Relaxed structures: P63/mmc GaS(0001) on P42/ncm AuI(001)

5 cells of GaS(0001) on 3 of AuI(001), with [1-100] along [110]; the film is strained by +1.4% and −2.4% in the plane and +0.5% along its normal. The learned potential PET-MAD placed the film on the substrate, for up to three pairs of terminations. DFT then relaxed up to 6 Å on each side of the interface, with the rest of the substrate held and the rest of the film rigid, and the same atoms of each slab alone.

The interface (18 Au, 30 Ga, 18 I and 30 S atoms), relaxed in r2SCAN+rVV10:
96
Lattice="4.2777 4.2777 0 -8.5554 4.2777 0 0 0 56" pbc="T T F"
I -4.277 2.143 7.087
I 0 2.143 7.087
I -4.277 6.42 7.087
Au 1.066 1.072 9.251
Au -5.343 3.21 9.252
Au -1.066 3.21 9.252
Au -3.211 5.349 9.251
Au 1.066 5.349 9.251
Au -5.343 7.488 9.252
I -6.416 4.278 11.412
I -2.139 4.278 11.412
I 2.139 4.278 11.412
I -4.278 2.139 14.12
I 0 2.139 14.12
I -4.278 6.417 14.12
Au -1.069 1.069 16.266
Au -3.208 3.208 16.266
Au 1.069 3.208 16.266
Au -5.347 5.347 16.266
Au -1.069 5.347 16.266
Au -3.208 7.486 16.266
I -6.416 4.278 18.412
I -2.139 4.278 18.412
I 2.139 4.278 18.412
I 0.011 2.14 21.105
I -4.272 6.414 21.115
I 0.007 6.409 21.115
Au -1.067 3.209 23.247
Au -7.477 5.341 23.248
Au -5.345 3.209 23.253
Au 3.213 3.212 23.256
Au -3.195 5.334 23.252
Au 1.083 5.343 23.258
I -6.417 4.275 25.403
I -2.134 4.263 25.404
I 2.161 4.289 25.411
S -2.37 2.156 28.774
S 1.049 3.007 28.778
S -4.927 4.726 28.787
S -1.509 5.587 28.793
S -4.082 8.143 28.774
Ga -4.339 2.749 29.867
Ga -0.927 3.598 29.86
Ga 2.495 4.454 29.857
Ga -6.916 5.307 29.859
Ga -3.49 6.173 29.866
Ga -4.346 2.744 32.301
Ga -0.926 3.598 32.297
Ga 2.496 4.454 32.295
Ga -6.915 5.309 32.297
Ga -3.492 6.167 32.301
S -2.369 2.156 33.378
S 1.053 3.011 33.378
S -4.936 4.722 33.378
S -1.514 5.578 33.378
S -4.08 8.144 33.378
S -4.291 2.689 36.542
S -0.869 3.544 36.542
S 2.553 4.4 36.542
S -6.858 5.255 36.542
S -3.436 6.111 36.542
Ga -2.306 2.106 37.62
Ga 1.116 2.962 37.62
Ga -4.873 4.673 37.62
Ga -1.451 5.528 37.62
Ga -4.017 8.095 37.62
Ga -2.28 2.109 40.072
Ga 1.143 2.965 40.072
Ga -4.846 4.676 40.072
Ga -1.424 5.531 40.072
Ga -3.991 8.098 40.072
S -4.262 2.692 41.152
S -0.84 3.548 41.152
S 2.582 4.403 41.152
S -6.828 5.259 41.152
S -3.406 6.114 41.152
S -2.328 2.158 44.316
S 1.094 3.013 44.316
S -4.894 4.724 44.316
S -1.472 5.58 44.316
S -4.039 8.146 44.316
Ga -4.306 2.745 45.396
Ga -0.884 3.6 45.396
Ga 2.538 4.456 45.396
Ga -6.872 5.311 45.396
Ga -3.45 6.167 45.396
Ga -4.308 2.745 47.838
Ga -0.886 3.6 47.838
Ga 2.536 4.456 47.838
Ga -6.875 5.311 47.838
Ga -3.453 6.167 47.838
S -2.329 2.159 48.925
S 1.093 3.014 48.925
S -4.895 4.725 48.925
S -1.473 5.581 48.925
S -4.04 8.148 48.925

The strained slab of P63/mmc GaS(0001) alone (30 Ga and 30 S atoms), relaxed in r2SCAN+rVV10:
60
Lattice="4.2777 4.2777 0 -8.5554 4.2777 0 0 0 33.6" pbc="T T F"
S -2.376 2.149 6.739
S 1.046 3.004 6.739
S -4.943 4.715 6.739
S -1.521 5.571 6.739
S -4.087 8.137 6.739
Ga -4.355 2.737 7.822
Ga -0.933 3.592 7.822
Ga 2.489 4.448 7.822
Ga -6.921 5.303 7.822
Ga -3.499 6.159 7.822
Ga -4.35 2.738 10.257
Ga -0.928 3.594 10.257
Ga 2.494 4.449 10.257
Ga -6.917 5.305 10.257
Ga -3.495 6.16 10.257
S -2.372 2.15 11.336
S 1.05 3.006 11.336
S -4.938 4.717 11.336
S -1.516 5.572 11.336
S -4.083 8.139 11.336
S -4.294 2.683 14.501
S -0.872 3.539 14.501
S 2.55 4.395 14.501
S -6.861 5.25 14.501
S -3.439 6.106 14.501
Ga -2.309 2.101 15.579
Ga 1.113 2.956 15.579
Ga -4.876 4.667 15.579
Ga -1.453 5.523 15.579
Ga -4.02 8.09 15.579
Ga -2.282 2.104 18.031
Ga 1.14 2.959 18.031
Ga -4.849 4.67 18.031
Ga -1.427 5.526 18.031
Ga -3.993 8.093 18.031
S -4.265 2.687 19.111
S -0.842 3.542 19.111
S 2.58 4.398 19.111
S -6.831 5.253 19.111
S -3.409 6.109 19.111
S -2.331 2.152 22.275
S 1.091 3.008 22.275
S -4.897 4.719 22.275
S -1.475 5.574 22.275
S -4.042 8.141 22.275
Ga -4.309 2.739 23.355
Ga -0.886 3.595 23.355
Ga 2.536 4.45 23.355
Ga -6.875 5.306 23.355
Ga -3.453 6.161 23.355
Ga -4.311 2.739 25.797
Ga -0.889 3.595 25.797
Ga 2.533 4.45 25.797
Ga -6.878 5.306 25.797
Ga -3.455 6.161 25.797
S -2.332 2.153 26.883
S 1.091 3.009 26.883
S -4.898 4.72 26.883
S -1.476 5.575 26.883
S -4.043 8.142 26.883
